Relaxed structures from a DFT study of a single Ru adatom on two layers of pseudomorphic Pt on Ru(0001)

They can include metastable forms and reference structures, such as a clean host or a free molecule. Learned potentials proposed many of the starting structures, and made any amorphous part.

A clean slab (Pt32Ru48), relaxed in r2SCAN+rVV10 with the first 32 atoms held:
80
Lattice="10.7864 0 0 5.3932 9.3413 0 0 0 24" pbc="T T F"
Ru 0 0 2
Ru 2.697 0 2
Ru 5.393 0 2
Ru 8.09 0 2
Ru 1.348 2.335 2
Ru 4.045 2.335 2
Ru 6.742 2.335 2
Ru 9.438 2.335 2
Ru 2.697 4.671 2
Ru 5.393 4.671 2
Ru 8.09 4.671 2
Ru 10.786 4.671 2
Ru 4.045 7.006 2
Ru 6.742 7.006 2
Ru 9.438 7.006 2
Ru 12.135 7.006 2
Ru 2.697 1.557 4.127
Ru 5.393 1.557 4.127
Ru 8.09 1.557 4.127
Ru 10.786 1.557 4.127
Ru 4.045 3.892 4.127
Ru 6.742 3.892 4.127
Ru 9.438 3.892 4.127
Ru 12.135 3.892 4.127
Ru 5.393 6.228 4.127
Ru 8.09 6.228 4.127
Ru 10.786 6.228 4.127
Ru 13.483 6.228 4.127
Ru 6.742 8.563 4.127
Ru 9.438 8.563 4.127
Ru 12.135 8.563 4.127
Ru 14.831 8.563 4.127
Ru 0 0 6.202
Ru 2.697 0 6.202
Ru 5.393 0 6.202
Ru 8.09 0 6.202
Ru 1.348 2.335 6.202
Ru 4.045 2.335 6.202
Ru 6.742 2.335 6.202
Ru 9.438 2.335 6.202
Ru 2.697 4.671 6.202
Ru 5.393 4.671 6.202
Ru 8.09 4.671 6.202
Ru 10.786 4.671 6.202
Ru 4.045 7.006 6.202
Ru 6.742 7.006 6.202
Ru 9.438 7.006 6.202
Ru 12.135 7.006 6.202
Pt 2.697 1.557 8.436
Pt 5.393 1.557 8.436
Pt 8.09 1.557 8.436
Pt 10.786 1.557 8.436
Pt 4.045 3.892 8.436
Pt 6.742 3.892 8.436
Pt 9.438 3.892 8.436
Pt 12.135 3.892 8.436
Pt 5.393 6.228 8.436
Pt 8.09 6.228 8.436
Pt 10.786 6.228 8.436
Pt 13.483 6.228 8.436
Pt 6.742 8.563 8.436
Pt 9.438 8.563 8.436
Pt 12.135 8.563 8.436
Pt 14.831 8.563 8.436
Pt 0 0 10.82
Pt 2.697 0 10.82
Pt 5.393 0 10.82
Pt 8.09 0 10.82
Pt 1.348 2.335 10.82
Pt 4.045 2.335 10.82
Pt 6.742 2.335 10.82
Pt 9.438 2.335 10.82
Pt 2.697 4.671 10.82
Pt 5.393 4.671 10.82
Pt 8.09 4.671 10.82
Pt 10.786 4.671 10.82
Pt 4.045 7.006 10.82
Pt 6.742 7.006 10.82
Pt 9.438 7.006 10.82
Pt 12.135 7.006 10.82

A clean slab (Pt32Ru48), relaxed in PBEsol with the first 32 atoms held:
80
Lattice="10.7644 0 0 5.3822 9.3222 0 0 0 23.951" pbc="T T F"
Ru 0 0 1.996
Ru 2.691 0 1.996
Ru 5.382 0 1.996
Ru 8.073 0 1.996
Ru 1.345 2.33 1.996
Ru 4.037 2.33 1.996
Ru 6.728 2.33 1.996
Ru 9.419 2.33 1.996
Ru 2.691 4.661 1.996
Ru 5.382 4.661 1.996
Ru 8.073 4.661 1.996
Ru 10.764 4.661 1.996
Ru 4.037 6.992 1.996
Ru 6.728 6.992 1.996
Ru 9.419 6.992 1.996
Ru 12.11 6.992 1.996
Ru 2.691 1.554 4.118
Ru 5.382 1.554 4.118
Ru 8.073 1.554 4.118
Ru 10.764 1.554 4.118
Ru 4.037 3.884 4.118
Ru 6.728 3.884 4.118
Ru 9.419 3.884 4.118
Ru 12.11 3.884 4.118
Ru 5.382 6.215 4.118
Ru 8.073 6.215 4.118
Ru 10.764 6.215 4.118
Ru 13.456 6.215 4.118
Ru 6.728 8.545 4.118
Ru 9.419 8.545 4.118
Ru 12.11 8.545 4.118
Ru 14.801 8.545 4.118
Ru 0 0 6.192
Ru 2.691 0 6.192
Ru 5.382 0 6.192
Ru 8.073 0 6.192
Ru 1.345 2.33 6.192
Ru 4.037 2.33 6.192
Ru 6.728 2.33 6.192
Ru 9.419 2.33 6.192
Ru 2.691 4.661 6.192
Ru 5.382 4.661 6.192
Ru 8.073 4.661 6.192
Ru 10.764 4.661 6.192
Ru 4.037 6.992 6.192
Ru 6.728 6.992 6.192
Ru 9.419 6.992 6.192
Ru 12.11 6.992 6.192
Pt 2.691 1.554 8.42
Pt 5.382 1.554 8.42
Pt 8.073 1.554 8.42
Pt 10.764 1.554 8.42
Pt 4.037 3.884 8.42
Pt 6.728 3.884 8.42
Pt 9.419 3.884 8.42
Pt 12.11 3.884 8.42
Pt 5.382 6.215 8.42
Pt 8.073 6.215 8.42
Pt 10.764 6.215 8.42
Pt 13.456 6.215 8.42
Pt 6.728 8.545 8.42
Pt 9.419 8.545 8.42
Pt 12.11 8.545 8.42
Pt 14.801 8.545 8.42
Pt 0 0 10.789
Pt 2.691 0 10.789
Pt 5.382 0 10.789
Pt 8.073 0 10.789
Pt 1.345 2.33 10.789
Pt 4.037 2.33 10.789
Pt 6.728 2.33 10.789
Pt 9.419 2.33 10.789
Pt 2.691 4.661 10.789
Pt 5.382 4.661 10.789
Pt 8.073 4.661 10.789
Pt 10.764 4.661 10.789
Pt 4.037 6.992 10.789
Pt 6.728 6.992 10.789
Pt 9.419 6.992 10.789
Pt 12.11 6.992 10.789

A clean slab (Pt32Ru48), relaxed in RPBE with the first 32 atoms held:
80
Lattice="10.9376 0 0 5.4688 9.4723 0 0 0 24.3365" pbc="T T F"
Ru 0 0 2.028
Ru 2.734 0 2.028
Ru 5.469 0 2.028
Ru 8.203 0 2.028
Ru 1.367 2.368 2.028
Ru 4.102 2.368 2.028
Ru 6.836 2.368 2.028
Ru 9.57 2.368 2.028
Ru 2.734 4.736 2.028
Ru 5.469 4.736 2.028
Ru 8.203 4.736 2.028
Ru 10.938 4.736 2.028
Ru 4.102 7.104 2.028
Ru 6.836 7.104 2.028
Ru 9.57 7.104 2.028
Ru 12.305 7.104 2.028
Ru 2.734 1.579 4.184
Ru 5.469 1.579 4.184
Ru 8.203 1.579 4.184
Ru 10.938 1.579 4.184
Ru 4.102 3.947 4.184
Ru 6.836 3.947 4.184
Ru 9.57 3.947 4.184
Ru 12.305 3.947 4.184
Ru 5.469 6.315 4.184
Ru 8.203 6.315 4.184
Ru 10.938 6.315 4.184
Ru 13.672 6.315 4.184
Ru 6.836 8.683 4.184
Ru 9.57 8.683 4.184
Ru 12.305 8.683 4.184
Ru 15.039 8.683 4.184
Ru 0 0 6.285
Ru 2.734 0 6.285
Ru 5.469 0 6.285
Ru 8.203 0 6.285
Ru 1.367 2.368 6.285
Ru 4.102 2.368 6.285
Ru 6.836 2.368 6.285
Ru 9.57 2.368 6.285
Ru 2.734 4.736 6.285
Ru 5.469 4.736 6.285
Ru 8.203 4.736 6.285
Ru 10.938 4.736 6.285
Ru 4.102 7.104 6.285
Ru 6.836 7.104 6.285
Ru 9.57 7.104 6.285
Ru 12.305 7.104 6.285
Pt 2.734 1.579 8.556
Pt 5.469 1.579 8.556
Pt 8.203 1.579 8.556
Pt 10.938 1.579 8.556
Pt 4.102 3.947 8.556
Pt 6.836 3.947 8.556
Pt 9.57 3.947 8.556
Pt 12.305 3.947 8.556
Pt 5.469 6.315 8.556
Pt 8.203 6.315 8.556
Pt 10.938 6.315 8.556
Pt 13.672 6.315 8.556
Pt 6.836 8.683 8.556
Pt 9.57 8.683 8.556
Pt 12.305 8.683 8.556
Pt 15.039 8.683 8.556
Pt 0 0 10.984
Pt 2.734 0 10.984
Pt 5.469 0 10.984
Pt 8.203 0 10.984
Pt 1.367 2.368 10.984
Pt 4.102 2.368 10.984
Pt 6.836 2.368 10.984
Pt 9.57 2.368 10.984
Pt 2.734 4.736 10.984
Pt 5.469 4.736 10.984
Pt 8.203 4.736 10.984
Pt 10.938 4.736 10.984
Pt 4.102 7.104 10.984
Pt 6.836 7.104 10.984
Pt 9.57 7.104 10.984
Pt 12.305 7.104 10.984
